Relaxed crystal structures

Cu5InSe4 (P63/mmc), relaxed in r2SCAN+rVV10:
{"group": "P6_3/mmc", "cell": {"a": 7.975, "c": 7.057}, "sites": [["Cu", "4f", "1/3", "2/3", 0.5796], ["Cu", "6h", 0.502, 0.004, 0.25], ["In", "2a", 0, 0, 0], ["Se", "2c", "1/3", "2/3", 0.25], ["Se", "6h", 0.8421, 0.6842, 0.25]]}

Cu5InSe4 (P3m1), relaxed in r2SCAN+rVV10:
{"group": "P3m1", "cell": {"a": 4.069, "c": 13.683}, "sites": [["Se", "1a", 0, 0, 0], ["Cu", "1c", "2/3", "1/3", 0.047], ["Cu", "1b", "1/3", "2/3", 0.1102], ["Cu", "1a", 0, 0, 0.1767], ["Cu", "1c", "2/3", "1/3", 0.2428], ["Se", "1b", "1/3", "2/3", 0.2903], ["Cu", "1b", "1/3", "2/3", 0.4788], ["Se", "1a", 0, 0, 0.5026], ["In", "1a", 0, 0, 0.6876], ["Se", "1c", "2/3", "1/3", 0.7761]]}

Cu5InSe4 (P1), relaxed in r2SCAN+rVV10:
{"group": "P1", "cell": {"a": 8.188, "b": 8.226, "c": 8.108, "alpha": 60.23, "beta": 60.37, "gamma": 59.79}, "sites": [["Se", "1a", 0, 0, 0], ["Se", "1a", 0.5011, 0.5805, 0.4826], ["Se", "1a", 0.4758, 0.0378, -0.0176], ["Se", "1a", -0.0347, 0.5208, 0.0579], ["Se", "1a", -0.0829, 0.0693, 0.5525], ["Se", "1a", 0.0503, 0.5226, 0.5242], ["Se", "1a", 0.4678, 0.0312, 0.5368], ["Se", "1a", 0.501, 0.5215, -0.0277], ["In", "1a", 0.0881, 0.1276, 0.1699], ["In", "1a", 0.6118, 0.1309, 0.1492], ["Cu", "1a", 0.1305, 0.6431, 0.1452], ["Cu", "1a", 0.0727, 0.1867, 0.6419], ["Cu", "1a", 0.705, 0.7154, 0.6444], ["Cu", "1a", -0.0205, 0.722, 0.7097], ["Cu", "1a", 0.4882, 0.2512, 0.6408], ["Cu", "1a", 0.644, 0.6958, 0.0049], ["Cu", "1a", 0.3862, 0.5383, 0.2989], ["Cu", "1a", 0.8376, 0.5234, 0.4095], ["Cu", "1a", 0.2561, 0.8771, 0.5554], ["Cu", "1a", 0.2878, 0.5334, 0.8228]]}

Cu2Se (P21/c), no spin, relaxed in r2SCAN+rVV10:
{"group": "P2_1/c", "cell": {"a": 7.143, "b": 4.282, "c": 6.78, "beta": 108.64}, "sites": [["Se", "4e", 0.2876, -0.0618, 0.2384], ["Cu", "4e", 0.9373, 0.0836, 0.154], ["Cu", "4e", 0.196, 0.0779, 0.5478]]}

Cu5InSe4 (P1), relaxed in r2SCAN+rVV10:
{"group": "P1", "cell": {"a": 4.225, "b": 6.8, "c": 13.71, "alpha": 96.49, "beta": 89.19, "gamma": 89.87}, "sites": [["Se", "1a", 0.938, 0.172, 0.136], ["Se", "1a", 0.5578, 0.6803, 0.128], ["Se", "1a", 0.0663, 0.8198, 0.8378], ["Se", "1a", 0.4518, 0.3239, 0.8489], ["Cu", "1a", 0.084, 0.1692, 0.9585], ["Cu", "1a", 0.4226, 0.6691, 0.9551], ["Cu", "1a", 0.9234, 0.834, 0.0169], ["Cu", "1a", 0.5841, 0.3364, 0.0229], ["Cu", "1a", 0.0733, 0.5068, 0.0914], ["Cu", "1a", 0.4242, 0.0072, 0.0823], ["Cu", "1a", 0.9338, 0.4961, 0.8909], ["Cu", "1a", 0.5829, 0.9938, 0.89], ["Cu", "1a", 0.0056, 0.2433, 0.3342], ["Se", "1a", 0.033, 0.5882, 0.3247], ["In", "1a", 0.5284, 0.742, 0.4144], ["Se", "1a", 0.5058, 0.1148, 0.3772], ["In", "1a", 0.493, 0.2743, 0.5608], ["Se", "1a", 0.5158, 0.665, 0.5978], ["Cu", "1a", 0.015, 0.8134, 0.6438], ["Se", "1a", -0.0104, 0.1622, 0.6497]]}

Cu5InSe4 (P1), relaxed in r2SCAN+rVV10:
{"group": "P1", "cell": {"a": 4.215, "b": 6.776, "c": 55.025, "alpha": 91.82, "beta": 89.69, "gamma": 89.97}, "sites": [["Se", "1a", 0.938, 0.15, 0.0366], ["Se", "1a", 0.5587, 0.6571, 0.0343], ["Se", "1a", 0.0617, 0.8473, 0.9636], ["Se", "1a", 0.4406, 0.3465, 0.9644], ["Cu", "1a", 0.0797, 0.1727, 0.9925], ["Cu", "1a", 0.4182, 0.6732, 0.9916], ["Cu", "1a", 0.9208, 0.8289, 0.007], ["Cu", "1a", 0.5801, 0.3301, 0.0079], ["Cu", "1a", 0.0729, 0.4884, 0.025], ["Cu", "1a", 0.4237, 0.9933, 0.0239], ["Cu", "1a", 0.9253, 0.5104, 0.9753], ["Cu", "1a", 0.5769, 0.0118, 0.9756], ["Se", "1a", 0.9437, 0.4667, 0.911], ["Se", "1a", 0.566, 0.967, 0.9109], ["Se", "1a", 0.0712, 0.1588, 0.8395], ["Se", "1a", 0.4488, 0.6588, 0.8395], ["Cu", "1a", 0.0882, 0.4844, 0.8676], ["Cu", "1a", 0.4276, 0.9845, 0.8676], ["Cu", "1a", 0.9267, 0.1414, 0.8829], ["Cu", "1a", 0.5871, 0.6414, 0.8829], ["Cu", "1a", 0.0812, 0.8029, 0.8998], ["Cu", "1a", 0.4302, 0.3032, 0.8997], ["Cu", "1a", 0.9335, 0.8228, 0.8508], ["Cu", "1a", 0.5848, 0.3227, 0.8508], ["Se", "1a", 0.9524, 0.7777, 0.7865], ["Se", "1a", 0.5748, 0.2778, 0.7864], ["Se", "1a", 0.08, 0.4698, 0.7149], ["Se", "1a", 0.4576, 0.9698, 0.715], ["Cu", "1a", 0.097, 0.7952, 0.7431], ["Cu", "1a", 0.4365, 0.2953, 0.7431], ["Cu", "1a", 0.9354, 0.4523, 0.7584], ["Cu", "1a", 0.596, 0.9522, 0.7584], ["Cu", "1a", 0.09, 0.1139, 0.7752], ["Cu", "1a", 0.4389, 0.6139, 0.7752], ["Cu", "1a", 0.9424, 0.1338, 0.7262], ["Cu", "1a", 0.5935, 0.6336, 0.7262], ["Se", "1a", 0.9618, 0.0899, 0.6621], ["Se", "1a", 0.5834, 0.5922, 0.6619], ["Se", "1a", 0.0815, 0.7825, 0.589], ["Se", "1a", 0.4655, 0.285, 0.5916], ["Cu", "1a", 0.102, 0.1098, 0.6187], ["Cu", "1a", 0.4432, 0.6104, 0.6185], ["Cu", "1a", 0.9431, 0.7672, 0.6335], ["Cu", "1a", 0.6041, 0.2661, 0.6345], ["Cu", "1a", 0.0977, 0.4289, 0.651], ["Cu", "1a", 0.4465, 0.9265, 0.6501], ["Cu", "1a", 0.9505, 0.4503, 0.6021], ["Cu", "1a", 0.5973, 0.9454, 0.6016], ["Cu", "1a", 0.0248, 0.2047, 0.0893], ["Se", "1a", 0.0442, 0.5462, 0.0829], ["In", "1a", 0.5422, 0.6808, 0.1055], ["Se", "1a", 0.5258, 0.0664, 0.0996], ["In", "1a", 0.528, 0.1951, 0.1453], ["Se", "1a", 0.5326, 0.5816, 0.1508], ["Cu", "1a", 0.0315, 0.6995, 0.1673], ["Se", "1a", 0.0268, 0.0568, 0.1679], ["Cu", "1a", 0.0258, 0.2078, 0.2087], ["Se", "1a", 0.0278, 0.5658, 0.2078], ["In", "1a", 0.5261, 0.7156, 0.2301], ["Se", "1a", 0.5247, 0.1008, 0.2258], ["In", "1a", 0.5217, 0.2262, 0.2713], ["Se", "1a", 0.5223, 0.6138, 0.2754], ["Cu", "1a", 0.021, 0.7303, 0.2924], ["Se", "1a", 0.0202, 0.0884, 0.2937], ["Cu", "1a", 0.0172, 0.2412, 0.3343], ["Se", "1a", 0.0182, 0.5985, 0.333], ["In", "1a", 0.5166, 0.7479, 0.3555], ["Se", "1a", 0.5161, 0.1332, 0.3512], ["In", "1a", 0.5122, 0.2583, 0.3966], ["Se", "1a", 0.5137, 0.6458, 0.401], ["Cu", "1a", 0.0124, 0.7612, 0.4182], ["Se", "1a", 0.0106, 0.1198, 0.4188], ["Cu", "1a", 0.0072, 0.2749, 0.4592], ["Se", "1a", 0.0114, 0.6319, 0.459], ["In", "1a", 0.5101, 0.7818, 0.4817], ["Se", "1a", 0.5062, 0.1647, 0.4756], ["In", "1a", 0.4945, 0.2869, 0.5208], ["Se", "1a", 0.5117, 0.6756, 0.5274], ["Cu", "1a", 0.0125, 0.8169, 0.5391], ["Se", "1a", 0.9931, 0.1641, 0.5432]]}

Cu2Se (P-1), no spin, relaxed in r2SCAN+rVV10:
{"group": "P-1", "cell": {"a": 7.024, "b": 6.862, "c": 7.535, "alpha": 74, "beta": 112.48, "gamma": 119.23}, "sites": [["Se", "2i", 0.424, 0.2827, 0.2984], ["Se", "2i", 0.7645, -0.0298, 0.284], ["Se", "2i", 0.0881, 0.63, 0.2799], ["Cu", "2i", 0.0543, -0.0225, 0.1826], ["Cu", "2i", 0.7224, 0.3143, 0.2015], ["Cu", "2i", 0.4504, 0.6274, 0.3424], ["Cu", "2i", 0.6273, 0.6864, 0.0674], ["Cu", "2i", 0.3098, 0.8879, 0.054], ["Cu", "2i", 0.1282, 0.3952, 0.0607]]}

Cu5InSe4 (P1), relaxed in r2SCAN+rVV10:
{"group": "P1", "cell": {"a": 4.196, "b": 6.884, "c": 13.829, "alpha": 99.92, "beta": 91.06, "gamma": 89.82}, "sites": [["Se", "1a", 0.96, 0.19, 0.138], ["Se", "1a", 0.4831, 0.7087, 0.1412], ["Se", "1a", -0.0207, 0.8564, 0.8611], ["Se", "1a", 0.601, 0.3585, 0.8574], ["Cu", "1a", -0.0332, 0.2277, 0.9668], ["Cu", "1a", 0.6503, 0.7199, 0.9757], ["Cu", "1a", 1.1622, 0.8887, 0.0373], ["Cu", "1a", 0.4635, 0.3211, 0.0744], ["Cu", "1a", -0.0155, 0.5463, 0.0931], ["Cu", "1a", 1.1431, 0.5446, 0.9121], ["Cu", "1a", 0.4664, 1.0392, 0.907], ["In", "1a", 0.0445, 0.3285, 0.3309], ["Cu", "1a", 0.5321, 0.8189, 0.3215], ["Se", "1a", 0.0351, 0.7054, 0.3737], ["Se", "1a", 0.5467, 0.1624, 0.3906], ["In", "1a", 0.0419, 0.7617, 0.5713], ["Cu", "1a", 0.5472, 0.263, 0.5677], ["Se", "1a", 0.0517, 0.1406, 0.6172], ["Se", "1a", 0.5462, 0.6061, 0.6381], ["Cu", "1a", 0.1107, 0.1907, 0.7864]]}

Cu5InSe4 (P21), relaxed in r2SCAN+rVV10:
{"group": "P2_1", "cell": {"a": 7.921, "b": 6.827, "c": 7.104, "beta": 90.05}, "sites": [["In", "2a", 0.7133, 0, 0.8295], ["Se", "2a", 0.7913, 0.3704, 0.85], ["Se", "2a", 0.6744, 0.8254, 0.1553], ["Se", "2a", 0.0216, 0.3334, 0.3402], ["Se", "2a", 0.5302, 0.336, 0.3595], ["Cu", "2a", -0.0619, 0.8022, 0.3054], ["Cu", "2a", 0.4472, 0.994, 0.3387], ["Cu", "2a", 0.855, 0.5341, 0.5435], ["Cu", "2a", 0.7686, 0.4895, 0.1856], ["Cu", "2a", 0.7822, 0.1296, 0.2596]]}

Cu5InSe4 (Pc), relaxed in r2SCAN+rVV10:
{"group": "Pc", "cell": {"a": 13.638, "b": 4.182, "c": 6.891, "beta": 90.54}, "sites": [["Se", "2a", 0.144, 0.6927, 0.145], ["Se", "2a", 0.8549, 0.8064, 0.8452], ["Cu", "2a", 0.9666, 0.8277, 0.1667], ["Cu", "2a", 0.0295, 0.6724, 0.8214], ["Cu", "2a", 0.0961, 0.8218, 0.4812], ["Cu", "2a", 0.9015, 0.679, 0.5078], ["Cu", "2a", 0.3323, 0.7383, 0.1658], ["Se", "2a", 0.3567, 0.7604, 0.824], ["In", "2a", 0.5423, 0.7536, 0.8219], ["Se", "2a", 0.6305, 0.7455, 0.4841]]}

Cu5InSe4 (P1), relaxed in r2SCAN+rVV10:
{"group": "P1", "cell": {"a": 4.184, "b": 6.904, "c": 54.155, "alpha": 90.68, "beta": 90.44, "gamma": 89.91}, "sites": [["Se", "1a", 0.94, 0.148, 0.036], ["Se", "1a", 0.565, 0.6539, 0.0372], ["Se", "1a", 0.0586, 0.8499, 0.9633], ["Se", "1a", 0.4425, 0.3516, 0.9635], ["Cu", "1a", 0.0791, 0.1718, 0.9914], ["Cu", "1a", 0.4228, 0.6688, 0.9921], ["Cu", "1a", 0.9223, 0.8244, 0.007], ["Cu", "1a", 0.5813, 0.3275, 0.0073], ["Cu", "1a", 0.0772, 0.486, 0.026], ["Cu", "1a", 0.4289, 0.9871, 0.0236], ["Cu", "1a", 0.9299, 0.5132, 0.9759], ["Cu", "1a", 0.5709, 0.0118, 0.9752], ["Se", "1a", 0.9333, 0.4985, 0.9103], ["Se", "1a", 0.5527, 0.9988, 0.9104], ["Se", "1a", 0.0456, 0.1951, 0.838], ["Se", "1a", 0.4267, 0.6952, 0.8381], ["Cu", "1a", 0.0669, 0.5185, 0.8664], ["Cu", "1a", 0.4108, 0.0184, 0.8664], ["Cu", "1a", 0.9121, 0.175, 0.8819], ["Cu", "1a", 0.5684, 0.6751, 0.8819], ["Cu", "1a", 0.0645, 0.8346, 0.899], ["Cu", "1a", 0.4195, 0.3347, 0.8989], ["Cu", "1a", 0.915, 0.8589, 0.8494], ["Cu", "1a", 0.5593, 0.3588, 0.8494], ["Se", "1a", 0.9198, 0.8392, 0.7845], ["Se", "1a", 0.539, 0.3393, 0.7845], ["Se", "1a", 0.0322, 0.5351, 0.7122], ["Se", "1a", 0.4134, 0.0351, 0.7122], ["Cu", "1a", 0.0534, 0.859, 0.7406], ["Cu", "1a", 0.3975, 0.359, 0.7406], ["Cu", "1a", 0.8989, 0.5157, 0.7562], ["Cu", "1a", 0.5546, 1.0157, 0.7562], ["Cu", "1a", 0.0508, 0.1753, 0.7732], ["Cu", "1a", 0.4061, 0.6754, 0.7732], ["Cu", "1a", 0.9014, 0.1992, 0.7236], ["Cu", "1a", 0.5462, 0.6991, 0.7236], ["Se", "1a", 0.9073, 0.1779, 0.6586], ["Se", "1a", 0.5258, 0.678, 0.6586], ["Se", "1a", 0.0172, 0.873, 0.5864], ["Se", "1a", 0.4028, 0.3734, 0.5864], ["Cu", "1a", 0.0403, 0.1976, 0.6147], ["Cu", "1a", 0.3849, 0.6977, 0.6147], ["Cu", "1a", 0.8862, 0.8544, 0.6303], ["Cu", "1a", 0.5418, 0.3543, 0.6303], ["Cu", "1a", 0.0379, 0.5141, 0.6474], ["Cu", "1a", 0.3933, 1.0142, 0.6474], ["Cu", "1a", 0.8896, 0.5375, 0.5978], ["Cu", "1a", 0.5323, 0.0374, 0.5978], ["Cu", "1a", -0.1036, 0.2085, 0.0818], ["Cu", "1a", 0.422, 0.712, 0.0899], ["Cu", "1a", 0.922, 0.5505, 0.0745], ["Se", "1a", -0.0776, 0.8804, 0.0937], ["Se", "1a", 0.4027, 0.3661, 0.0933], ["In", "1a", -0.0761, 0.8789, 0.142], ["Cu", "1a", 0.4154, 0.3844, 0.1375], ["Se", "1a", -0.0829, 0.5154, 0.153], ["Se", "1a", 0.4245, 0.0694, 0.1577], ["In", "1a", -0.0756, 0.5337, 0.2014], ["Cu", "1a", 0.4269, 1.0386, 0.2019], ["Se", "1a", -0.0723, 0.176, 0.2156], ["Se", "1a", 0.4258, 0.7172, 0.2187], ["In", "1a", -0.0683, 0.1967, 0.2638], ["Cu", "1a", 0.4307, 0.6963, 0.2632], ["Se", "1a", -0.0684, 0.8357, 0.2767], ["Se", "1a", 0.4329, 0.3787, 0.2811], ["In", "1a", -0.0635, 0.8534, 0.325], ["Cu", "1a", 0.4369, 0.3556, 0.3256], ["Se", "1a", -0.0622, 0.4947, 0.3387], ["Se", "1a", 0.4378, 0.0352, 0.3425], ["In", "1a", -0.0574, 0.5257, 0.3869], ["Cu", "1a", 0.4419, 1.002, 0.3869], ["Se", "1a", -0.0572, 0.1567, 0.3991], ["Se", "1a", 0.4441, 0.6916, 0.406], ["In", "1a", -0.0529, 0.1617, 0.4467], ["Se", "1a", -0.0471, 0.8143, 0.4612], ["Se", "1a", 0.448, 0.3797, 0.4609], ["In", "1a", -0.0443, 0.8508, 0.507], ["In", "1a", 0.4516, 0.344, 0.5081], ["Se", "1a", -0.0473, 0.511, 0.5293], ["Se", "1a", 0.4586, 1.0097, 0.5301]]}

Cu5InSe4 (P-4), relaxed in r2SCAN+rVV10:
{"group": "P-4", "cell": {"a": 6.573, "c": 4.244}, "sites": [["In", "1a", 0, 0, 0], ["Cu", "1c", 0.5, 0.5, 0], ["Cu", "4h", 0.1414, 0.632, 0.7718], ["Se", "4h", 0.2775, 0.7582, 0.2819]]}

Cu5InSe4 (Pmc21), relaxed in r2SCAN+rVV10:
{"group": "Pmc2_1", "cell": {"a": 4.035, "b": 14.073, "c": 6.843}, "sites": [["Cu", "2a", 0, 0.0118, 0], ["Cu", "2a", 0, 0.1553, 0.3723], ["Cu", "2a", 0, 0.3418, 0.8694], ["Cu", "2b", 0.5, 0.0379, 0.2485], ["Cu", "2b", 0.5, 0.1202, 0.9215], ["In", "2b", 0.5, 0.4137, 0.3816], ["Se", "2a", 0, 0.1847, 0.0331], ["Se", "2a", 0, 0.3191, 0.5243], ["Se", "2b", 0.5, 0.1063, 0.5627], ["Se", "2b", 0.5, 0.4098, 0.9974]]}
